Relaxed structures: I4/mmm Ba2SnO4(001) on Cmc21 BaZnF4(010)

4 cells of Ba2SnO4(001) on 3 of BaZnF4(010), with [010] along [100]; the film is strained by +4.3% and +1.7% in the plane and −1.8% along its normal. The learned potential PET-MAD placed the film on the substrate, for up to three pairs of terminations. DFT then relaxed up to 6 Å on each side of the interface, with the rest of the substrate held and the rest of the film rigid, and the same atoms of each slab alone.

The interface (42 Ba, 72 F, 48 O, 12 Sn and 18 Zn atoms), relaxed in r2SCAN+rVV10:
192
Lattice="4.2128 0 0 0 17.294 0 0 0 53.76" pbc="T T F"
F 2.104 4.337 7.245
F 2.104 10.102 7.245
F 2.104 15.867 7.245
F 2.106 1.526 7.673
F 2.106 7.291 7.673
F 2.106 13.056 7.673
Ba 4.21 2.943 8.185
Ba 4.21 8.707 8.185
Ba 4.21 14.472 8.185
Zn 2.106 5.641 8.684
Zn 2.106 11.405 8.684
Zn 2.106 17.17 8.684
F 0.001 5.594 8.939
F 0.001 11.359 8.939
F 0.001 17.123 8.939
F 2.108 3.821 9.77
F 2.108 9.586 9.77
F 2.108 15.351 9.77
F 2.107 0.862 10.432
F 2.107 6.627 10.432
F 2.107 12.391 10.432
F 0.001 2.649 11.173
F 0.001 8.413 11.173
F 0.001 14.178 11.173
Zn 2.106 2.677 11.368
Zn 2.106 8.441 11.368
Zn 2.106 14.206 11.368
Ba 0 5.754 12.148
Ba 0 11.519 12.148
Ba 0 17.284 12.148
F 2.106 4.236 12.538
F 2.106 10.001 12.538
F 2.106 15.766 12.538
F 2.106 1.475 12.942
F 2.106 7.24 12.942
F 2.106 13.005 12.942
F 0 4.358 14.369
F 0 10.122 14.369
F 0 15.887 14.369
F 0 1.354 14.774
F 0 7.119 14.774
F 0 12.883 14.774
Ba 2.106 2.872 15.163
Ba 2.106 8.636 15.163
Ba 2.106 14.401 15.163
Zn 0 5.557 15.956
Zn 0 11.321 15.956
Zn 0 17.086 15.956
F 2.106 5.519 16.128
F 2.106 11.284 16.128
F 2.106 17.048 16.128
F 0 3.696 16.837
F 0 9.46 16.837
F 0 15.225 16.837
F 0 0.813 17.637
F 0 6.578 17.637
F 0 12.343 17.637
F 2.106 2.637 18.346
F 2.106 8.401 18.346
F 2.106 14.166 18.346
Zn 0 2.674 18.519
Zn 0 8.439 18.519
Zn 0 14.204 18.519
Ba 2.106 5.754 19.312
Ba 2.106 11.519 19.312
Ba 2.106 17.284 19.312
F 0 4.236 19.701
F 0 10.001 19.701
F 0 15.766 19.701
F 0 1.475 20.105
F 0 7.24 20.105
F 0 13.005 20.105
F 2.106 4.358 21.533
F 2.106 10.122 21.533
F 2.106 15.887 21.533
F 2.106 1.354 21.937
F 2.106 7.119 21.937
F 2.106 12.883 21.937
Ba 4.212 2.87 22.304
Ba 4.212 8.595 22.35
Ba 4.212 14.429 22.345
Zn 2.107 5.558 23.116
Zn 2.106 11.321 23.072
Zn 2.107 17.087 23.136
F 0.001 5.523 23.222
F 0.001 17.066 23.217
F 0 11.255 23.314
F 2.107 3.711 24.009
F 2.107 9.518 24.061
F 2.107 15.243 24.072
F 2.107 12.411 24.699
F 2.107 0.833 24.81
F 2.107 6.611 24.764
F 0.001 2.711 25.601
Zn 2.107 2.675 25.649
F 0.001 8.453 25.557
F 0.001 14.113 25.574
Zn 2.107 8.431 25.72
Zn 2.107 14.208 25.776
Ba 0 11.419 26.173
Ba 0 5.633 26.639
Ba 0.001 0.126 26.723
F 2.107 4.187 26.916
F 2.107 10.045 26.861
F 2.107 15.806 26.922
F 2.106 7.151 27.199
F 2.107 12.835 27.204
F 2.107 1.546 27.264
O 0.001 0.497 29.288
O 0.001 5.217 29.285
Ba 2.107 2.967 29.478
O 0 9.519 29.546
Ba 2.109 11.582 29.648
O 0.001 13.655 29.558
Ba 2.107 15.644 29.623
Ba 2.108 7.461 29.699
O 0.001 2.91 31.218
Sn 0.001 0.714 31.335
O 2.107 0.753 31.354
Sn 0.001 5.101 31.351
O 2.107 5.089 31.371
O 0.001 7.251 31.492
O 0.001 15.871 31.505
Sn 0.001 9.449 31.553
O 2.108 9.432 31.584
O 0.001 11.572 31.617
Sn 0.001 13.704 31.559
O 2.108 13.71 31.573
Ba 2.106 2.899 33.272
O 0.002 0.836 33.402
O 0.002 4.995 33.409
Ba 2.106 7.203 33.363
Ba 2.106 11.572 33.416
Ba 2.107 15.932 33.354
O 0.002 9.351 33.571
O 0.001 13.77 33.577
O 2.108 2.912 35.94
O 2.108 7.236 35.94
O 2.108 11.56 35.94
O 2.108 15.883 35.94
Ba 0.002 0.75 36.09
Ba 0.002 5.074 36.09
Ba 0.002 9.398 36.09
Ba 0.002 13.721 36.09
O 2.108 0.752 37.983
O 0.001 2.912 37.983
Sn 2.108 2.913 37.983
O 2.108 5.075 37.983
O 0.001 7.235 37.983
Sn 2.108 7.237 37.983
O 2.108 9.399 37.983
O 0.001 11.559 37.983
Sn 2.108 11.56 37.983
O 2.108 13.722 37.983
O 0.001 15.882 37.983
Sn 2.108 15.884 37.983
Ba 0.002 0.75 39.875
Ba 0.002 5.074 39.875
Ba 0.002 9.398 39.875
Ba 0.002 13.721 39.875
O 2.108 2.912 40.026
O 2.108 7.236 40.026
O 2.108 11.559 40.026
O 2.108 15.883 40.026
O 0 0.757 42.451
O 0 5.081 42.451
O 0 9.404 42.451
O 0 13.728 42.451
Ba 2.103 2.911 42.603
Ba 2.103 7.234 42.603
Ba 2.103 11.558 42.603
Ba 2.103 15.881 42.603
Sn 0.003 0.752 44.492
O 2.108 0.75 44.485
O 4.21 2.914 44.493
Sn 0.003 5.076 44.492
O 2.108 5.074 44.485
O 4.21 7.237 44.493
Sn 0.003 9.399 44.492
O 2.108 9.397 44.485
O 4.21 11.561 44.493
Sn 0.003 13.723 44.492
O 2.108 13.721 44.485
O 4.21 15.884 44.493
Ba 2.109 2.912 46.37
Ba 2.109 7.235 46.37
Ba 2.109 11.559 46.37
Ba 2.109 15.882 46.37
O 4.207 0.755 46.506
O 4.207 5.078 46.506
O 4.207 9.402 46.506
O 4.207 13.725 46.506

The strained slab of I4/mmm Ba2SnO4(001) alone (24 Ba, 48 O and 12 Sn atoms), relaxed in r2SCAN+rVV10:
84
Lattice="4.2128 0 0 0 17.294 0 0 0 30.24" pbc="T T F"
O 0.001 0.736 6.59
O 0.001 5.06 6.59
O 0.001 9.383 6.59
O 0.001 13.707 6.59
Ba 2.107 2.897 6.743
Ba 2.107 7.22 6.743
Ba 2.107 11.544 6.743
Ba 2.107 15.867 6.743
Sn 0.001 0.735 8.601
O 2.108 0.735 8.612
O 0.001 2.897 8.604
Sn 0.001 5.059 8.601
O 2.108 5.059 8.612
O 0.001 7.22 8.604
Sn 0.001 9.382 8.601
O 2.108 9.382 8.612
O 0.001 11.544 8.604
Sn 0.001 13.706 8.601
O 2.108 13.706 8.612
O 0.001 15.867 8.604
Ba 2.107 2.897 10.499
Ba 2.107 7.22 10.499
Ba 2.107 11.544 10.499
Ba 2.107 15.867 10.499
O 0.001 0.736 10.642
O 0.001 5.06 10.642
O 0.001 9.383 10.642
O 0.001 13.707 10.642
O 2.109 2.897 13.078
O 2.109 7.22 13.078
O 2.109 11.544 13.078
O 2.109 15.867 13.078
Ba 0.003 0.735 13.228
Ba 0.003 5.058 13.228
Ba 0.003 9.382 13.228
Ba 0.003 13.705 13.228
O 2.11 0.736 15.121
O 0.002 2.896 15.121
Sn 2.109 2.897 15.121
O 2.11 5.059 15.121
O 0.002 7.22 15.121
Sn 2.109 7.221 15.121
O 2.11 9.383 15.121
O 0.002 11.543 15.121
Sn 2.109 11.544 15.121
O 2.11 13.707 15.121
O 0.002 15.867 15.121
Sn 2.109 15.868 15.121
Ba 0.003 0.735 17.013
Ba 0.003 5.058 17.013
Ba 0.003 9.382 17.013
Ba 0.003 13.705 17.013
O 2.109 2.896 17.163
O 2.109 7.22 17.163
O 2.109 11.543 17.163
O 2.109 15.867 17.163
O 0.001 0.742 19.588
O 0.001 5.065 19.588
O 0.001 9.389 19.588
O 0.001 13.712 19.588
Ba 2.104 2.895 19.741
Ba 2.104 7.218 19.741
Ba 2.104 11.542 19.741
Ba 2.104 15.865 19.741
Sn 0.004 0.736 21.63
O 2.109 0.734 21.623
O 4.212 2.898 21.631
Sn 0.004 5.06 21.63
O 2.109 5.058 21.623
O 4.212 7.221 21.631
Sn 0.004 9.383 21.63
O 2.109 9.382 21.623
O 4.212 11.545 21.631
Sn 0.004 13.707 21.63
O 2.109 13.705 21.623
O 4.212 15.869 21.631
Ba 2.11 2.896 23.508
Ba 2.11 7.219 23.508
Ba 2.11 11.543 23.508
Ba 2.11 15.866 23.508
O 4.208 0.739 23.644
O 4.208 5.062 23.644
O 4.208 9.386 23.644
O 4.208 13.709 23.644
